Relaxed structures: Fm-3m PbTe(110) on F-43m NbFeSb(110)

3 cells of PbTe(110) on 4 of NbFeSb(110), with [1-1-2] along [1-10]; the film is strained by +4.9% and +4.9% in the plane and −3.6% along its normal. The learned potential PET-MAD placed the film on the substrate, for up to three pairs of terminations. DFT then relaxed up to 6 Å on each side of the interface, with the rest of the substrate held and the rest of the film rigid, and the same atoms of each slab alone.

The interface (44 Fe, 44 Nb, 30 Pb, 44 Sb and 30 Te atoms), relaxed in r2SCAN+rVV10:
192
Lattice="8.3583 0 0 0 11.8205 0 0 0 57.6" pbc="T T F"
Sb 4.176 3.039 7.002
Sb 8.355 3.039 7.002
Sb 4.176 8.949 7.002
Sb 8.355 8.949 7.002
Nb 4.178 0.054 7.294
Nb 8.357 0.054 7.294
Nb 4.178 5.965 7.294
Nb 8.357 5.965 7.294
Fe 2.092 1.48 7.356
Fe 6.271 1.48 7.356
Fe 2.092 7.39 7.356
Fe 6.271 7.39 7.356
Nb 2.09 2.962 9.197
Nb 6.269 2.962 9.197
Nb 2.09 8.872 9.197
Nb 6.269 8.872 9.197
Sb 2.09 0.003 9.332
Sb 6.269 0.003 9.332
Fe 0 4.489 9.262
Fe 4.179 4.489 9.262
Sb 2.09 5.913 9.332
Sb 6.269 5.913 9.332
Fe 0 10.399 9.262
Fe 4.179 10.399 9.262
Sb -0.001 2.97 11.334
Sb 4.178 2.97 11.334
Sb -0.001 8.88 11.334
Sb 4.178 8.88 11.334
Nb 0.001 0.015 11.392
Nb 4.18 0.015 11.392
Fe 2.089 1.488 11.4
Fe 6.269 1.488 11.4
Nb 0.001 5.925 11.392
Nb 4.18 5.925 11.392
Fe 2.089 7.399 11.4
Fe 6.269 7.399 11.4
Sb 2.09 0 13.455
Sb 6.269 0 13.455
Nb 2.09 2.955 13.455
Nb 6.269 2.955 13.455
Fe 0 4.433 13.455
Fe 4.179 4.433 13.455
Sb 2.09 5.91 13.455
Sb 6.269 5.91 13.455
Nb 2.09 8.865 13.455
Nb 6.269 8.865 13.455
Fe 0 10.343 13.455
Fe 4.179 10.343 13.455
Nb 0 0 15.545
Nb 4.179 0 15.545
Fe 2.09 1.478 15.545
Fe 6.269 1.478 15.545
Sb 0 2.955 15.545
Sb 4.179 2.955 15.545
Nb 0 5.91 15.545
Nb 4.179 5.91 15.545
Fe 2.09 7.388 15.545
Fe 6.269 7.388 15.545
Sb 0 8.865 15.545
Sb 4.179 8.865 15.545
Sb 2.09 0 17.635
Sb 6.269 0 17.635
Nb 2.09 2.955 17.635
Nb 6.269 2.955 17.635
Fe 0 4.433 17.635
Fe 4.179 4.433 17.635
Sb 2.09 5.91 17.635
Sb 6.269 5.91 17.635
Nb 2.09 8.865 17.635
Nb 6.269 8.865 17.635
Fe 0 10.343 17.635
Fe 4.179 10.343 17.635
Nb 0 0 19.724
Nb 4.179 0 19.724
Fe 2.09 1.478 19.724
Fe 6.269 1.478 19.724
Sb 0 2.955 19.724
Sb 4.179 2.955 19.724
Nb 0 5.91 19.724
Nb 4.179 5.91 19.724
Fe 2.09 7.388 19.724
Fe 6.269 7.388 19.724
Sb 0 8.865 19.724
Sb 4.179 8.865 19.724
Sb 2.09 0 21.814
Sb 6.269 0 21.814
Nb 2.09 2.955 21.814
Nb 6.269 2.955 21.814
Fe 0 4.433 21.814
Fe 4.179 4.433 21.814
Sb 2.09 5.91 21.814
Sb 6.269 5.91 21.814
Nb 2.09 8.865 21.814
Nb 6.269 8.865 21.814
Fe 0 10.343 21.814
Fe 4.179 10.343 21.814
Nb 8.355 -0.001 23.894
Fe 2.083 1.466 23.888
Fe 6.267 1.473 23.885
Sb 4.174 2.957 23.899
Sb 8.355 2.96 23.897
Nb 0.009 5.919 23.893
Nb 4.178 5.916 23.892
Fe 2.095 7.392 23.924
Fe 6.275 7.393 23.889
Sb 0.008 8.873 23.931
Sb 4.182 8.866 23.917
Nb 4.173 11.817 23.892
Sb 6.279 5.913 25.945
Sb 6.258 11.8 25.949
Nb 2.076 2.954 25.98
Nb 6.265 2.974 25.972
Fe 4.195 4.468 25.99
Fe 8.352 4.466 25.991
Sb 2.097 5.889 25.998
Nb 6.273 8.852 26.033
Fe 4.161 10.328 26.019
Sb 2.075 11.797 25.965
Nb 2.113 8.836 26.066
Fe 0.005 10.342 26.057
Fe 2.046 1.504 27.928
Fe 6.273 1.48 27.942
Nb 4.242 5.928 28.05
Fe 6.291 7.376 27.992
Nb 4.178 11.8 28.046
Nb 8.296 0.049 28.078
Sb 4.169 2.955 28.057
Sb 8.32 2.967 28.086
Nb 8.338 5.908 28.056
Fe 2.139 7.18 28.195
Sb 0.029 8.844 28.166
Sb 4.229 8.903 28.202
Pb 2.105 4.521 29.943
Te 2.159 0.146 30
Te 6.34 5.88 30.129
Te 5.965 0.439 30.176
Pb 2.403 7.941 30.707
Pb 8.038 10.274 30.89
Pb 7.638 7.416 32.73
Te 5.283 9.265 32.793
Pb 5.362 3.568 32.851
Te 2.793 5.395 32.882
Te 8.263 1.493 32.969
Pb 2.389 11.511 33.111
Te 3.999 1.485 35
Pb 1.213 3.456 35
Te 6.785 5.426 35
Pb 3.999 7.396 35
Te 1.213 9.366 35
Pb 6.785 11.336 35
Te 8.178 1.485 37.217
Pb 5.392 3.456 37.217
Te 2.606 5.426 37.217
Pb 8.178 7.396 37.217
Te 5.392 9.366 37.217
Pb 2.606 11.336 37.217
Te 3.999 1.485 39.434
Pb 1.213 3.456 39.434
Te 6.785 5.426 39.434
Pb 3.999 7.396 39.434
Te 1.213 9.366 39.434
Pb 6.785 11.336 39.434
Te 8.178 1.485 41.651
Pb 5.392 3.456 41.651
Te 2.606 5.426 41.651
Pb 8.178 7.396 41.651
Te 5.392 9.366 41.651
Pb 2.606 11.336 41.651
Te 3.999 1.485 43.868
Pb 1.213 3.456 43.868
Te 6.785 5.426 43.868
Pb 3.999 7.396 43.868
Te 1.213 9.366 43.868
Pb 6.785 11.336 43.868
Te 8.178 1.485 46.086
Pb 5.392 3.456 46.086
Te 2.606 5.426 46.086
Pb 8.178 7.396 46.086
Te 5.392 9.366 46.086
Pb 2.606 11.336 46.086
Te 4.038 1.451 48.481
Pb 1.219 3.455 48.548
Te 6.824 5.391 48.481
Pb 4.005 7.395 48.548
Te 1.252 9.331 48.481
Pb 6.791 11.335 48.548
Pb 5.157 3.618 50.434
Pb 7.943 7.558 50.434
Pb 2.371 11.498 50.434
Te 8.305 1.395 50.585
Te 2.733 5.335 50.585
Te 5.519 9.275 50.585

The strained slab of Fm-3m PbTe(110) alone (30 Pb and 30 Te atoms), relaxed in r2SCAN+rVV10:
60
Lattice="8.3583 0 0 0 11.8205 0 0 0 33.6" pbc="T T F"
Te 4.113 1.411 6.805
Te 6.898 5.35 6.802
Te 1.327 9.29 6.804
Pb 0.95 3.648 6.949
Pb 3.737 7.588 6.944
Pb 6.524 11.529 6.948
Pb 5.373 3.48 8.828
Pb 8.158 7.417 8.826
Pb 2.587 11.359 8.828
Te 8.246 1.442 8.891
Te 2.674 5.383 8.889
Te 5.46 9.322 8.888
Te 3.997 1.493 11.256
Pb 1.211 3.463 11.256
Te 6.783 5.433 11.256
Pb 3.997 7.403 11.256
Te 1.211 9.373 11.256
Pb 6.783 11.343 11.256
Te 8.176 1.493 13.473
Pb 5.39 3.463 13.473
Te 2.604 5.433 13.473
Pb 8.176 7.403 13.473
Te 5.39 9.373 13.473
Pb 2.604 11.343 13.473
Te 3.997 1.493 15.69
Pb 1.211 3.463 15.69
Te 6.783 5.433 15.69
Pb 3.997 7.403 15.69
Te 1.211 9.373 15.69
Pb 6.783 11.343 15.69
Te 8.176 1.493 17.907
Pb 5.39 3.463 17.907
Te 2.604 5.433 17.907
Pb 8.176 7.403 17.907
Te 5.39 9.373 17.907
Pb 2.604 11.343 17.907
Te 3.997 1.493 20.124
Pb 1.211 3.463 20.124
Te 6.783 5.433 20.124
Pb 3.997 7.403 20.124
Te 1.211 9.373 20.124
Pb 6.783 11.343 20.124
Te 8.176 1.493 22.341
Pb 5.39 3.463 22.341
Te 2.604 5.433 22.341
Pb 8.176 7.403 22.341
Te 5.39 9.373 22.341
Pb 2.604 11.343 22.341
Te 4.036 1.458 24.736
Te 6.822 5.399 24.736
Te 1.25 9.339 24.736
Pb 1.217 3.462 24.804
Pb 4.003 7.402 24.804
Pb 6.789 11.343 24.804
Pb 5.155 3.625 26.69
Pb 7.941 7.565 26.69
Pb 2.369 11.506 26.69
Te 8.303 1.402 26.841
Te 2.731 5.342 26.841
Te 5.517 9.282 26.841
